Relaxed surfaces of CdCuGaS3 (P-4)

Miller indices refer to the conventional cell with roughly a = 5.5 Å, c = 16.2 Å. A slab's termination, or an adsorbate's site, needn't be the most stable one. Unless it was free, the lattice is the bulk crystal's, which may come from another functional.

A (110) slab (12 Cd, 12 Cu, 12 Ga and 36 S atoms), relaxed in r2SCAN+rVV10 with the first 24 atoms held:
72
Lattice="7.6901 0 0 0 16.5624 0 0 0 24.0365" pbc="T T F"
S 1.915 9.903 11.035
Cd 0 0 11.07
Cd 3.845 0 11.07
S 1.926 4.141 11.071
S 5.764 4.141 11.069
Cu 0 5.383 11.07
Ga 3.845 5.422 11.07
S 5.775 9.903 11.104
Ga 3.845 11.141 11.07
Cu 0 11.18 11.07
S 1.913 14.942 11.079
S 5.777 14.942 11.06
S 3.854 1.62 13.001
S 7.681 1.62 12.983
Cu 1.923 2.882 12.992
Ga 5.768 2.874 12.992
S 0.035 6.659 12.985
S 3.81 6.659 12.999
Cd 5.768 8.232 12.992
Cd 1.923 8.33 12.992
S 3.846 12.421 12.989
S 7.689 12.421 12.995
Ga 1.923 13.689 12.992
Cu 5.768 13.681 12.992
S 1.911 14.753 6.888
S 5.795 4.148 7.003
S 1.89 9.932 6.997
S 5.792 9.916 6.957
S 5.763 14.856 7.217
S 1.889 4.127 7.286
Cd 0.134 16.184 7.648
Cd 3.698 16.178 7.611
Cu 3.857 10.774 7.677
Ga 7.673 10.855 7.664
Cu 3.918 5.013 7.757
Ga 7.586 5.068 7.846
Cu 5.818 3.069 9.009
Cd 1.974 8.369 8.967
Cd 5.702 8.437 8.995
Cu 1.947 13.885 8.995
S 0.014 1.623 9.117
S 3.919 1.606 9.07
Ga 5.745 13.679 9.137
Ga 1.983 2.829 9.154
S 3.864 6.726 9.195
S 7.661 6.818 9.249
S 3.807 12.445 9.191
S 0.037 12.493 9.204
S 1.925 15.057 14.825
S 1.963 4.209 14.856
S 5.726 4.172 14.87
Ga 7.669 5.395 14.915
S 5.771 9.913 14.918
Ga 0.065 11.099 14.909
S 5.744 15.039 14.853
S 2.015 9.9 15.001
Cd 3.853 0.124 15.091
Cd 7.663 0.105 15.071
Cu 3.867 5.596 15.079
Cu 3.903 11.371 15.059
Cu 1.982 13.349 16.272
Ga 5.653 13.29 16.254
Cu 5.772 2.496 16.38
Ga 1.892 2.577 16.4
Cd 1.988 7.877 16.447
Cd 5.695 7.963 16.444
S 7.67 12.39 16.78
S 7.664 6.511 16.877
S 0.016 1.618 17.087
S 3.801 1.667 17.072
S 3.873 6.558 17.137
S 3.824 12.433 17.073

A (001) slab (4 Cd, 4 Cu, 4 Ga and 12 S atoms), relaxed in r2SCAN+rVV10:
24
Lattice="5.4377 0 0 0 5.4377 0 0 0 30.8439" pbc="T T F"
Cd 0 2.719 8.342
S 3.753 1.159 8.677
S 1.684 4.278 8.677
Cu 0 0 9.876
Ga 2.719 2.719 10.028
S 1.315 1.361 11.272
S 4.123 4.077 11.272
Cu 2.719 0 12.502
Ga 0 2.719 12.573
S 4.077 1.351 13.799
S 1.361 4.086 13.799
Cd 0 0 15.422
Cd 2.719 2.719 15.422
S 1.351 1.361 17.044
S 4.086 4.077 17.044
Ga 2.719 0 18.271
Cu 0 2.719 18.342
S 4.077 1.315 19.572
S 1.361 4.123 19.572
Ga 2.719 2.719 20.816
Cu 0 0 20.968
S 1.159 1.684 22.167
S 4.278 3.753 22.167
Cd 2.719 0 22.502

A (102) slab (12 Cd, 12 Cu, 12 Ga and 36 S atoms), relaxed in r2SCAN+rVV10 with the first 26 atoms held:
72
Lattice="5.4377 0 0 0 19.8138 0 0 0 28.0253" pbc="T T F"
Cu 0 9.345 11.745
Cu 2.719 19.238 11.735
S 4.108 7.521 12.196
S 1.346 17.437 12.18
Cd 0 5.389 12.399
Cd 2.719 15.337 12.426
S 4.059 3.312 12.697
S 1.359 13.229 12.684
Cu 0 1.515 13.108
Ga 2.719 11.442 13.122
S 1.361 9.635 13.565
S 4.075 19.544 13.565
Ga 2.719 7.82 13.996
Ga 0 17.739 14.004
S 1.33 6.05 14.437
S 4.091 15.945 14.452
Cd 2.719 3.979 14.726
Cd 0 13.844 14.699
S 1.379 1.852 14.921
S 4.078 11.751 14.935
Ga 2.719 0.055 15.402
Cu 0 9.943 15.39
S 4.077 8.146 15.833
S 1.362 18.053 15.835
Cu 0 6.36 16.29
Cu 2.719 16.253 16.281
S 0.986 0.543 7.397
S 3.912 10.738 7.51
S 4.15 6.421 7.894
Cu 2.583 1.816 7.992
Cd 5.069 8.691 8.083
S 1.458 16.202 8.064
Cd 2.385 18.499 8.273
S 1.229 12.59 8.935
Cu 5.207 4.913 9.029
S 4.129 2.831 9.066
Ga 2.391 14.422 9.075
Ga 2.723 10.815 9.34
Ga 0.007 0.976 9.425
S 1.363 9.037 9.9
S 4.138 18.951 9.945
Cd 2.903 7.029 9.953
Cd 0.019 16.82 10.092
S 1.475 4.904 10.408
S 4.137 14.715 10.424
Ga 2.694 3.072 10.902
Cu 0.03 12.83 10.853
S 1.359 1.219 11.277
S 4.039 11.118 11.283
S 4.132 4.531 16.7
S 1.333 14.445 16.714
Cd 0.019 2.451 16.973
Cd 2.773 12.39 17.027
S 4.13 0.294 17.216
S 1.422 10.249 17.188
Ga 2.752 8.445 17.719
Cu 0.131 18.328 17.775
S 1.375 6.622 18.087
S 4.127 16.538 18.073
Ga 2.849 4.911 18.587
Ga 5.429 14.604 18.593
S 1.555 2.97 18.944
Cd 5.167 10.664 18.915
Cd 2.456 0.66 18.977
S 4.098 12.876 19.115
Ga 2.31 16.725 19.375
Cu 5.075 6.803 19.452
S 3.885 8.726 19.636
S 1.197 18.602 19.804
Cu 5.423 3.982 19.94
S 1.335 15.029 20.331
S 3.859 5.25 20.55

A (110) slab (20 Cd, 20 Cu, 20 Ga and 60 S atoms), relaxed in r2SCAN+rVV10 with the first 48 atoms held:
120
Lattice="7.6901 0 0 0 16.5624 0 0 0 31.7266" pbc="T T F"
S 3.854 1.62 13.001
S 7.681 1.62 12.983
Cu 1.923 2.882 12.992
Ga 5.768 2.874 12.992
S 0.035 6.659 12.985
S 3.81 6.659 12.999
Cd 5.768 8.232 12.992
Cd 1.923 8.33 12.992
S 3.846 12.421 12.989
S 7.689 12.421 12.995
Ga 1.923 13.689 12.992
Cu 5.768 13.681 12.992
Cd 0 0 14.915
Cd 3.845 0 14.915
S 1.919 4.141 14.914
S 5.771 4.141 14.916
Ga 0 5.422 14.915
Cu 3.845 5.383 14.915
S 1.93 9.903 14.949
S 5.76 9.903 14.88
Ga 0 11.141 14.915
Cu 3.845 11.18 14.915
S 1.932 14.942 14.905
S 5.758 14.942 14.924
S 0.009 1.62 16.846
S 3.836 1.62 16.828
Ga 1.923 2.874 16.837
Cu 5.768 2.882 16.837
S 3.88 6.659 16.83
S 7.656 6.659 16.844
Cd 1.923 8.232 16.837
Cd 5.768 8.33 16.837
S 0.001 12.421 16.834
S 3.844 12.421 16.84
Cu 1.923 13.681 16.837
Ga 5.768 13.689 16.837
S 1.915 9.903 18.725
Cd 0 0 18.76
Cd 3.845 0 18.76
S 1.926 4.141 18.761
S 5.764 4.141 18.759
Cu 0 5.383 18.76
Ga 3.845 5.422 18.76
S 5.775 9.903 18.794
Ga 3.845 11.141 18.76
Cu 0 11.18 18.76
S 1.913 14.942 18.769
S 5.777 14.942 18.75
S 5.789 9.929 6.948
S 1.901 14.726 6.894
S 5.791 4.136 6.987
S 1.887 9.947 6.984
S 5.76 14.826 7.231
S 1.886 4.114 7.271
Cd 3.692 16.145 7.61
Cu 3.916 4.996 7.747
Cu 3.854 10.779 7.678
Ga 7.67 10.859 7.672
Cd 0.127 16.159 7.655
Ga 7.582 5.051 7.834
Cd 1.974 8.348 8.921
S 3.921 1.594 9.044
Cu 5.817 3.057 8.993
Cd 5.691 8.415 8.958
Cu 1.94 13.862 9.005
S 0.012 1.613 9.104
Ga 1.984 2.813 9.134
S 3.858 6.705 9.187
S 7.658 6.805 9.233
S 3.801 12.433 9.214
S 0.033 12.475 9.236
Ga 5.74 13.659 9.158
S 1.92 9.859 11.001
Cd 3.866 0.025 11.064
Cd 7.675 0.014 11.076
S 1.928 4.109 11.06
S 5.756 4.135 11.054
Cu 0.009 5.385 11.055
Ga 3.832 5.428 11.083
S 5.758 9.872 11.067
Cu 0.002 11.132 11.1
Ga 3.832 11.119 11.094
S 5.774 14.942 11.073
S 1.92 14.966 11.07
S 3.859 1.563 20.736
S 7.667 1.592 20.709
Cu 1.933 2.832 20.65
Ga 5.749 2.845 20.655
S 0.036 6.684 20.67
S 3.813 6.658 20.703
Cd 5.755 8.249 20.674
Cd 1.943 8.349 20.685
S 0.02 12.393 20.698
S 3.838 12.411 20.696
Ga 1.923 13.715 20.684
Cu 5.782 13.656 20.664
S 1.959 4.188 22.514
S 5.725 4.156 22.535
S 1.921 15.048 22.539
S 5.748 15.007 22.543
Ga 7.666 5.379 22.578
S 5.776 9.904 22.622
Ga 0.074 11.083 22.617
S 2.024 9.886 22.715
Cd 3.865 0.09 22.841
Cd 7.651 0.088 22.797
Cu 3.864 5.558 22.773
Cu 3.907 11.357 22.769
Cu 1.985 13.333 23.976
Ga 5.66 13.268 23.958
Cu 5.774 2.5 24.068
Ga 1.892 2.579 24.083
Cd 1.985 7.845 24.138
Cd 5.694 7.936 24.126
S 7.675 12.372 24.489
S 7.661 6.478 24.551
S 0.017 1.629 24.79
S 3.803 1.683 24.776
S 3.874 6.531 24.826
S 3.828 12.423 24.781
